Relaxed structures: Pm-3m HoRh(111) on R-3m Ba3V2O8(0001)

4 cells of HoRh(111) on 3 of Ba3V2O8(0001), with [1-10] along [10-10]; the film is strained by +4.4% and +4.4% in the plane and −3.7% along its normal. The learned potential PET-MAD placed the film on the substrate, for up to three pairs of terminations. DFT then relaxed up to 6 Å on each side of the interface, with the rest of the substrate held and the rest of the film rigid, and the same atoms of each slab alone.

The interface (27 Ba, 24 Ho, 72 O, 24 Rh and 18 V atoms), relaxed in r2SCAN+rVV10:
165
Lattice="0 9.9606 0 -8.6261 -4.9803 0 0 0 44.8" pbc="T T F"
Ba -5.745 -0.002 6.72
Ba -8.62 4.979 6.72
Ba -2.87 4.979 6.72
O -7.123 -2.504 7.182
O -2.897 0.064 7.168
O -7.234 2.442 7.178
O -1.483 2.442 7.178
O -4.248 2.477 7.182
O -5.773 5.044 7.168
O -0.022 5.044 7.168
O -4.359 7.423 7.178
O -1.373 7.457 7.182
V -2.875 1.658 7.769
V -5.75 6.638 7.769
V 0.001 6.638 7.769
O -5.752 -0.006 9.186
O -2.876 4.974 9.186
O -0.001 9.954 9.186
Ba -8.625 -1.654 9.259
Ba -2.874 -1.654 9.259
Ba -5.75 3.327 9.259
O -8.625 1.642 9.482
O -2.874 1.642 9.482
O -5.749 6.622 9.482
V -5.751 0 10.896
V 0 0 10.896
V -2.876 4.98 10.896
O -7.15 -0.808 11.463
O -4.352 -0.808 11.463
O -1.399 -0.808 11.463
O -5.751 1.616 11.463
O 0 1.615 11.463
O -7.227 4.173 11.463
O -4.274 4.173 11.463
O -1.476 4.173 11.463
O -2.875 6.596 11.463
Ba -5.751 -3.32 12.038
Ba -2.875 1.66 12.038
Ba 0 6.64 12.038
Ba -2.875 -1.66 13.669
Ba -5.751 3.32 13.669
Ba 0 3.32 13.669
O -7.227 -4.173 14.243
O -5.751 -1.615 14.243
O -7.15 0.808 14.243
O -4.352 0.808 14.243
O -1.399 0.808 14.243
O -2.875 3.365 14.243
O -4.274 5.788 14.243
O -1.476 5.788 14.243
O 0 8.345 14.243
V -5.751 0 14.827
V 0 0 14.827
V -2.875 4.98 14.827
O -2.875 -1.66 16.272
O -5.751 3.32 16.272
O 0 3.32 16.272
Ba -5.751 -3.32 16.401
Ba -2.875 1.66 16.401
Ba 0 6.64 16.401
O -5.751 0 16.53
O 0 0 16.53
O -2.875 4.98 16.53
V -2.875 -1.66 17.975
V -5.751 3.32 17.975
V 0 3.32 17.975
O -7.227 -2.468 18.559
O -4.274 -2.468 18.559
O -2.875 -0.045 18.559
O -7.15 2.512 18.559
O -4.352 2.512 18.559
O -1.399 2.512 18.559
O -5.751 4.936 18.559
O 0 4.936 18.559
O -1.476 7.493 18.559
Ba -5.751 0 19.133
Ba 0 0 19.133
Ba -2.875 4.98 19.133
Ba -5.751 -3.32 20.764
Ba -2.875 1.66 20.764
Ba 0 6.64 20.764
O -7.227 -0.852 21.339
O -4.274 -0.852 21.339
O -1.476 -0.852 21.339
O -5.751 1.705 21.339
O 0 1.705 21.339
O -7.15 4.128 21.339
O -4.352 4.128 21.339
O -1.399 4.128 21.339
O -2.875 6.685 21.339
V -8.624 -1.655 21.901
V -5.755 3.314 21.912
V -2.87 8.299 21.915
O -8.111 1.35 23.293
Ba -5.692 -0.019 23.455
Ba -0.105 0.266 23.545
O -5.748 6.506 23.534
O -8.563 -1.788 23.591
O -2.886 -1.642 23.61
O -2.769 1.695 23.569
O -5.62 3.295 23.609
Ba -3.165 4.95 23.551
V -8.546 1.621 24.903
V -5.823 -3.296 25.237
V -2.939 1.7 25.275
O -1.439 5.912 25.379
O -0.051 8.255 25.372
O -5.768 -1.618 25.657
O -7.308 -3.992 25.836
O -4.247 0.658 25.771
O -3.195 3.315 25.885
O -4.488 5.781 25.909
O -1.475 1.097 26.003
Ba -0.313 3.627 26.049
O -7.347 0.901 26.09
Ba -6.142 3.427 26.119
Ba -2.639 8.202 26.213
Ho -5.54 -0.156 27.359
Ho -8.512 -3.924 27.87
Ho -3.709 4.495 27.88
Ho -8.474 1.586 28.243
Rh -5.773 1.789 29.121
Rh -1.276 4.167 29.052
Rh -5.626 6.583 29.064
Rh -1.119 8.991 29.101
Ho -2.859 1.557 29.748
Ho -2.843 6.856 29.944
Ho -7.208 -1.065 29.998
Ho -6.922 4.114 29.996
Rh -4.297 -0.783 30.737
Rh -8.613 -3.418 30.771
Rh -4.137 4.128 30.76
Rh -8.541 1.607 30.904
Ho -5.669 1.545 31.804
Ho -1.454 4.113 31.752
Ho -5.651 6.595 31.776
Ho -1.333 9.15 31.794
Rh -2.822 1.613 32.58
Rh -7.141 -0.898 32.685
Rh -7.11 4.105 32.699
Rh -2.807 6.623 32.66
Ho -8.562 -3.359 33.635
Ho -4.249 -0.869 33.635
Ho -8.562 1.621 33.635
Ho -4.249 4.111 33.635
Rh -5.686 1.621 34.582
Rh -1.373 4.111 34.582
Rh -5.686 6.601 34.582
Rh -1.373 9.091 34.582
Ho -7.125 -0.87 35.451
Ho -2.812 1.62 35.451
Ho -7.125 4.11 35.451
Ho -2.812 6.6 35.451
Rh -8.56 -3.358 36.48
Rh -4.247 -0.868 36.48
Rh -8.56 1.622 36.48
Rh -4.247 4.112 36.48
Ho -5.689 1.619 37.474
Ho -1.375 4.109 37.474
Ho -5.689 6.599 37.474
Ho -1.375 9.089 37.474
Rh -7.128 -0.877 37.966
Rh -2.815 1.613 37.966
Rh -7.128 4.103 37.966
Rh -2.815 6.593 37.966

The strained slab of Pm-3m HoRh(111) alone (24 Ho and 24 Rh atoms), relaxed in r2SCAN+rVV10:
48
Lattice="0 9.9606 0 -8.6261 -4.9803 0 0 0 23.04" pbc="T T F"
Ho -8.563 -3.321 6.686
Ho -4.25 -0.831 6.686
Ho -8.563 1.659 6.686
Ho -4.25 4.149 6.686
Rh -5.689 1.655 7.599
Rh -1.376 4.145 7.599
Rh -5.689 6.635 7.599
Rh -1.376 9.125 7.599
Ho -7.129 -0.84 8.453
Ho -2.816 1.651 8.453
Ho -7.129 4.141 8.453
Ho -2.816 6.631 8.453
Rh -8.57 -3.335 9.325
Rh -4.257 -0.845 9.325
Rh -8.57 1.645 9.325
Rh -4.257 4.135 9.325
Ho -5.696 1.641 10.312
Ho -1.383 4.131 10.312
Ho -5.696 6.622 10.312
Ho -1.383 9.112 10.312
Rh -7.133 -0.848 11.199
Rh -2.82 1.642 11.199
Rh -7.133 4.132 11.199
Rh -2.82 6.622 11.199
Ho -8.568 -3.335 12.188
Ho -4.255 -0.845 12.188
Ho -8.568 1.645 12.188
Ho -4.255 4.136 12.188
Rh -5.693 1.645 13.135
Rh -1.379 4.135 13.135
Rh -5.693 6.625 13.135
Rh -1.379 9.115 13.135
Ho -7.131 -0.846 14.004
Ho -2.818 1.644 14.004
Ho -7.131 4.134 14.004
Ho -2.818 6.624 14.004
Rh -8.566 -3.334 15.033
Rh -4.253 -0.844 15.033
Rh -8.566 1.646 15.033
Rh -4.253 4.136 15.033
Ho -5.695 1.643 16.027
Ho -1.382 4.133 16.027
Ho -5.695 6.623 16.027
Ho -1.382 9.113 16.027
Rh -7.134 -0.853 16.519
Rh -2.821 1.637 16.519
Rh -7.134 4.127 16.519
Rh -2.821 6.617 16.519

The interface (27 Ba, 24 Ho, 72 O, 24 Rh and 18 V atoms), relaxed in r2SCAN+rVV10:
165
Lattice="0 9.9606 0 -8.6261 -4.9803 0 0 0 44.8" pbc="T T F"
Ba -5.745 -0.002 6.631
Ba -8.62 4.979 6.631
Ba -2.87 4.979 6.631
O -7.123 -2.504 7.093
O -2.897 0.064 7.079
O -7.234 2.442 7.089
O -1.483 2.442 7.089
O -4.248 2.477 7.093
O -5.773 5.044 7.079
O -0.022 5.044 7.079
O -4.359 7.423 7.089
O -1.373 7.457 7.093
V -2.875 1.658 7.68
V -5.75 6.638 7.68
V 0.001 6.638 7.68
O -5.752 -0.006 9.097
O -2.876 4.974 9.097
O -0.001 9.954 9.097
Ba -8.625 -1.654 9.17
Ba -2.874 -1.654 9.17
Ba -5.75 3.327 9.17
O -8.625 1.642 9.392
O -2.874 1.642 9.392
O -5.749 6.622 9.392
V -5.751 0 10.807
V 0 0 10.807
V -2.876 4.98 10.807
O -7.15 -0.808 11.374
O -4.352 -0.808 11.374
O -1.399 -0.808 11.374
O -5.751 1.616 11.374
O 0 1.615 11.374
O -7.227 4.173 11.374
O -4.274 4.173 11.374
O -1.476 4.173 11.374
O -2.875 6.596 11.374
Ba -5.751 -3.32 11.948
Ba -2.875 1.66 11.948
Ba 0 6.64 11.948
Ba -2.875 -1.66 13.58
Ba -5.751 3.32 13.58
Ba 0 3.32 13.58
O -7.227 -4.173 14.154
O -5.751 -1.615 14.154
O -7.15 0.808 14.154
O -4.352 0.808 14.154
O -1.399 0.808 14.154
O -2.875 3.365 14.154
O -4.274 5.788 14.154
O -1.476 5.788 14.154
O 0 8.345 14.154
V -5.751 0 14.738
V 0 0 14.738
V -2.875 4.98 14.738
O -2.875 -1.66 16.183
O -5.751 3.32 16.183
O 0 3.32 16.183
Ba -5.751 -3.32 16.312
Ba -2.875 1.66 16.312
Ba 0 6.64 16.312
O -5.751 0 16.441
O 0 0 16.441
O -2.875 4.98 16.441
V -2.875 -1.66 17.886
V -5.751 3.32 17.886
V 0 3.32 17.886
O -7.227 -2.468 18.469
O -4.274 -2.468 18.469
O -2.875 -0.045 18.469
O -7.15 2.512 18.469
O -4.352 2.512 18.469
O -1.399 2.512 18.469
O -5.751 4.936 18.469
O 0 4.936 18.469
O -1.476 7.493 18.469
Ba -5.751 0 19.044
Ba 0 0 19.044
Ba -2.875 4.98 19.044
Ba -5.751 -3.32 20.675
Ba -2.875 1.66 20.675
Ba 0 6.64 20.675
O -7.227 -0.852 21.25
O -4.274 -0.852 21.25
O -1.476 -0.852 21.25
O -5.751 1.705 21.25
O 0 1.705 21.25
O -7.15 4.128 21.25
O -4.352 4.128 21.25
O -1.399 4.128 21.25
O -2.875 6.685 21.25
V -2.875 -1.66 21.79
V -5.751 3.32 21.835
V 0 3.32 21.796
O -3.306 1.741 23.432
O -8.349 2.003 23.419
O -5.593 6.229 23.425
O -8.625 -1.66 23.476
O -2.878 -1.653 23.47
Ba -5.715 0.165 23.469
O -5.751 3.32 23.534
Ba -8.496 4.87 23.468
Ba -3.036 4.916 23.469
V -8.563 1.677 25.09
V -2.92 1.706 25.104
V -5.764 6.575 25.098
O -5.81 -1.722 25.317
O -1.456 0.914 25.317
O -1.354 5.783 25.308
O -7.195 -4.109 25.728
O -7.221 0.801 25.718
O -2.829 3.305 25.74
Ba -8.621 -1.665 25.897
Ba -2.867 8.291 25.884
O -4.159 0.914 26.058
O -4.465 5.895 26.058
O -0.001 8.12 26.053
Ba -5.753 3.317 26.209
Rh -7.967 -4.175 27.942
Rh -6.814 0.182 27.949
Rh -2.484 4.042 27.93
Rh -2.88 -1.663 28.368
Ho -4.204 0.784 28.422
Ho -4.351 5.941 28.427
Ho -0.092 8.213 28.426
Ho -0.003 3.32 29.034
Rh -5.76 3.306 29.563
Rh -5.644 -1.635 29.681
Rh -1.486 0.716 29.675
Rh -1.51 5.907 29.68
Ho -7.131 0.935 30.489
Ho -2.997 3.322 30.463
Ho -7.125 5.714 30.48
Ho -2.877 -1.66 30.829
Rh -4.31 0.864 31.468
Rh -8.595 3.302 31.475
Rh -4.339 5.796 31.471
Rh -0.001 3.315 31.612
Ho -5.794 -1.65 32.392
Ho -1.403 0.868 32.386
Ho -5.742 3.324 32.413
Ho -1.421 5.761 32.388
Rh -7.183 0.828 33.37
Rh -2.87 3.318 33.37
Rh -7.183 5.808 33.37
Rh -2.87 8.298 33.37
Ho -8.621 -1.662 34.284
Ho -4.308 0.828 34.284
Ho -8.621 3.318 34.284
Ho -4.308 5.808 34.284
Rh -5.747 -1.664 35.318
Rh -1.434 0.827 35.318
Rh -5.747 3.317 35.318
Rh -1.434 5.807 35.318
Ho -7.186 0.828 36.176
Ho -2.873 3.318 36.176
Ho -7.186 5.808 36.176
Ho -2.873 8.299 36.176
Rh -4.313 0.826 37.054
Rh 0 3.316 37.054
Rh -4.313 5.806 37.054
Rh 0 8.296 37.054
Ho -5.749 -1.659 38.032
Ho -1.436 0.831 38.032
Ho -5.749 3.321 38.032
Ho -1.436 5.811 38.032

The strained slab of Pm-3m HoRh(111) alone (24 Ho and 24 Rh atoms), relaxed in r2SCAN+rVV10:
48
Lattice="0 9.9606 0 -8.6261 -4.9803 0 0 0 23.04" pbc="T T F"
Rh -7.198 0.814 6.653
Rh -2.885 3.305 6.653
Rh -7.198 5.795 6.653
Rh -2.885 8.285 6.653
Ho -4.315 0.828 7.124
Ho -0.002 3.318 7.124
Ho -4.315 5.808 7.124
Ho -0.002 8.299 7.124
Rh -5.76 -1.675 8.096
Rh -1.447 0.816 8.096
Rh -5.76 3.306 8.096
Rh -1.447 5.796 8.096
Ho -7.189 -4.151 9.1
Ho -2.876 -1.66 9.1
Ho -7.189 0.83 9.1
Ho -2.876 3.32 9.1
Rh -4.314 0.829 9.96
Rh -0.001 3.319 9.96
Rh -4.314 5.809 9.96
Rh -0.001 8.299 9.96
Ho -5.75 -1.658 10.883
Ho -1.437 0.832 10.883
Ho -5.75 3.322 10.883
Ho -1.437 5.812 10.883
Rh -7.186 -4.145 11.862
Rh -2.873 -1.655 11.862
Rh -7.186 0.835 11.862
Rh -2.873 3.325 11.862
Ho -8.623 -1.655 12.776
Ho -4.31 0.835 12.776
Ho -8.623 3.325 12.776
Ho -4.31 5.816 12.776
Rh -5.75 -1.656 13.811
Rh -1.436 0.834 13.811
Rh -5.75 3.324 13.811
Rh -1.436 5.814 13.811
Ho -7.188 -4.145 14.668
Ho -2.875 -1.655 14.668
Ho -7.188 0.835 14.668
Ho -2.875 3.325 14.668
Rh -4.316 0.833 15.546
Rh -0.003 3.323 15.546
Rh -4.316 5.813 15.546
Rh -0.003 8.303 15.546
Ho -5.752 -1.652 16.524
Ho -1.438 0.838 16.524
Ho -5.752 3.328 16.524
Ho -1.438 5.818 16.524
